Relaxed structures from a DFT study of the aqueous equilibrium [SnF3(OH)(H2O)2] ⇌ [SnF3(OH)2(H2O)]⁻ + H⁺

They can include metastable forms and fragments. Learned potentials proposed many of the starting structures.

A dissolved species (3 F, 5 H, 3 O and 1 Sn atoms, singlet), relaxed in B3LYP-D4 in a continuum of water:
12
pbc="F F F"
Sn 0.438 0.16 0.651
F -0.039 1.269 2.227
F -0.101 -1.52 1.546
F 2.327 -0.105 1.202
O 0.732 1.614 -0.677
O -1.708 0.177 0.078
O 0.804 -1.159 -1.079
H 0.639 2.486 -0.259
H -2.169 -0.681 0.098
H -1.909 0.583 -0.785
H 0.598 -0.782 -1.954
H 0.389 -2.041 -1.049

A dissolved species (3 F, 7 H, 4 O and 1 Sn atoms, singlet), relaxed in B3LYP-D4 in a continuum of water:
15
pbc="F F F"
Sn 0.137 0.002 -0.255
F -0.269 1.535 -1.434
F -1.229 -1.123 -1.248
F 2.064 0.615 -0.17
O 0.507 -1.401 1.114
O 1.247 -1.021 -1.994
O -1.943 0.406 0.711
O 0.282 1.605 1.421
H -0.216 -2.049 1.138
H 0.873 -1.879 -2.257
H 2.194 -1.164 -1.828
H -2.201 1.337 0.821
H -2.619 0.004 0.139
H -0.055 1.331 2.292
H 1.227 1.801 1.55

A dissolved species (3 F, 5 H, 3 O and 1 Sn atoms, singlet), relaxed in B3LYP-D4 in a continuum of water:
12
pbc="F F F"
Sn 0.682 -0.301 0.15
F 0.165 0.189 2.003
F 2.591 0.142 0.429
F 0.829 -0.268 -1.829
O 0.921 -2.263 0.405
O 0.337 1.859 -0.163
O -1.5 -0.54 -0.15
H 0.066 -2.715 0.488
H -0.153 2.313 0.546
H -0.084 2.117 -1.003
H -2.063 0.181 0.188
H -1.793 -0.712 -1.064

A dissolved species (3 F, 7 H, 4 O and 1 Sn atoms, singlet), relaxed in B3LYP-D4 in a continuum of water:
15
pbc="F F F"
Sn 0.108 -0.272 -0.006
F 0.589 -0.996 -1.833
F -0.453 -0.726 1.891
F 1.997 -0.4 0.557
O -1.751 0.061 -0.649
O 0.085 1.715 1.214
O -0.049 -2.565 0.119
O 0.816 1.524 -1.299
H -2.326 0.306 0.095
H -0.324 1.524 2.076
H -0.425 2.449 0.83
H -0.268 -2.992 -0.726
H -0.694 -2.882 0.773
H 1.51 2.087 -0.916
H 1.185 1.166 -2.125

A dissolved species with 12 outer waters (3 F, 29 H, 15 O and 1 Sn atoms, singlet), relaxed in B3LYP-D4 in a continuum of water:
48
pbc="F F F"
Sn -0.238 -1.855 -0.063
F -0.525 -1.71 1.922
F 1.474 -2.849 0.29
F 0.171 -1.866 -2.027
O -1.369 -3.498 -0.307
O 0.914 -0.089 0.041
O -1.938 -0.579 -0.285
H -1.87 -3.71 0.497
H 0.788 0.461 0.889
H 0.724 0.557 -0.717
H -1.812 0.393 -0.06
H -2.462 -0.64 -1.147
O -0.838 0.048 -3.661
H -0.4 -0.707 -3.214
H -1.78 -0.092 -3.427
O -3.253 -0.825 -2.53
H -4.182 -0.55 -2.517
H -3.251 -1.82 -2.608
O 0.56 1.549 2.01
H 1.435 2.013 2.096
H 0.269 1.297 2.923
O -2.522 -0.374 3.147
H -1.873 -0.89 2.619
H -2.912 0.248 2.514
O 3.02 2.662 2.042
H 3.475 2.083 1.371
H 3.501 2.518 2.87
O -2.922 -3.483 -2.537
H -2.385 -3.543 -1.703
H -3.708 -4.026 -2.376
O 3.89 -1.599 0.039
H 4.488 -2.046 0.657
H 3.02 -2.036 0.164
O 0.272 1.674 -1.795
H -0.183 1.172 -2.522
H -0.441 2.048 -1.237
O -0.435 0.851 4.455
H -1.272 0.466 4.095
H -0.71 1.625 4.969
O -1.528 1.974 0.313
H -2.256 2.522 0.641
H -0.829 1.978 1.013
O 4.17 1.182 0.095
H 3.74 1.534 -0.72
H 4.01 0.21 0.088
O 2.936 2.292 -2.131
H 1.964 2.176 -2.026
H 3.076 3.251 -2.149

A dissolved species (3 F, 4 H, 3 O and 1 Sn atoms, charge -1, singlet), relaxed in B3LYP-D4 in a continuum of water:
11
pbc="F F F"
Sn 0.078 -0.171 -0.569
F -1.478 1.106 -0.8
F 0.143 -0.591 -2.537
F 1.618 -1.401 -0.149
O -1.173 -1.68 -0.096
O 1.402 1.348 -0.653
O -0.019 0.322 1.663
H -0.209 -0.44 2.238
H -2.092 -1.401 -0.238
H 0.943 2.173 -0.877
H 0.787 0.734 2.018

A dissolved species (3 F, 2 H, 2 O and 1 Sn atoms, charge -1, singlet), relaxed in B3LYP-D4 in a continuum of water:
8
pbc="F F F"
Sn -0.213 -0.173 0.117
F 1.332 -0.67 -1.086
F -1.781 0.215 1.308
F -0.745 -2.08 0.127
O 0.999 0.414 1.581
O -1.036 0.983 -1.277
H 1.926 0.32 1.307
H -0.482 0.99 -2.076

A dissolved species (3 F, 4 H, 3 O and 1 Sn atoms, charge -1, singlet), relaxed in B3LYP-D4 in a continuum of water:
11
pbc="F F F"
Sn 0.167 -0.291 -0.532
F -1.448 0.907 -0.79
F 0.175 -0.849 -2.466
F 1.768 -1.427 -0.086
O -0.999 -1.807 0.105
O 1.425 1.266 -0.777
O 0.187 0.334 1.671
H 0.353 1.282 1.816
H -1.933 -1.58 -0.027
H 0.929 2.044 -1.077
H -0.624 0.122 2.164

A dissolved species (3 F, 4 H, 3 O and 1 Sn atoms, charge -1, singlet), relaxed in B3LYP-D4 in a continuum of water:
11
pbc="F F F"
Sn -0.278 -0.576 0.188
F -0.895 -0.038 2.028
F 1.068 -1.764 1.089
F -1.621 -2.071 0.128
O 1.314 1.021 0.588
O 0.653 -0.998 -1.557
O -1.45 0.848 -0.652
H 0.237 -0.507 -2.284
H 2.076 0.959 -0.014
H -2.081 1.196 -0.001
H 0.977 1.929 0.489

A dissolved species with 12 outer waters (3 F, 28 H, 15 O and 1 Sn atoms, charge -1, singlet), relaxed in B3LYP-D4 in a continuum of water:
47
pbc="F F F"
Sn -1.07 -0.562 0.072
F -1.447 0.939 -1.29
F -0.352 -1.687 -1.45
F -0.842 -2.049 1.425
O -2.978 -1.209 -0.195
O 0.803 0.104 0.401
O -1.751 0.753 1.646
H -1.337 1.682 1.622
H -3.289 -0.964 -1.093
H 0.907 0.58 1.257
H -2.746 0.823 1.685
O 1.47 1.415 2.791
H 1.069 1.012 3.576
H 2.4 1.069 2.761
O 3.031 -1.416 0.595
H 2.185 -0.908 0.483
H 3.553 -1.189 -0.208
O 1.409 -3.645 1.224
H 0.585 -3.123 1.305
H 2.077 -2.976 0.962
O -4.39 0.401 1.493
H -4.89 1.064 0.992
H -4.075 -0.253 0.818
O -0.474 3.028 1.6
H -0.235 3.158 0.649
H 0.332 2.651 2.014
O 0.732 -0.312 -3.531
H 0.296 -0.844 -2.828
H 0.003 0.122 -4
O -3.456 -0.103 -2.798
H -2.746 0.464 -2.431
H -4.238 0.469 -2.837
O 2.09 1.277 -1.686
H 1.654 0.879 -0.89
H 1.626 0.83 -2.432
O 3.93 0.27 2.56
H 3.694 -0.372 1.841
H 4.604 0.848 2.171
O 0.016 3.201 -1.125
H 0.873 2.776 -1.339
H -0.616 2.463 -1.266
O -3.535 -3.847 0.216
H -4.48 -3.936 0.028
H -3.338 -2.889 0.061
O 4.287 -0.389 -1.678
H 3.569 0.293 -1.721
H 5.089 0.104 -1.449
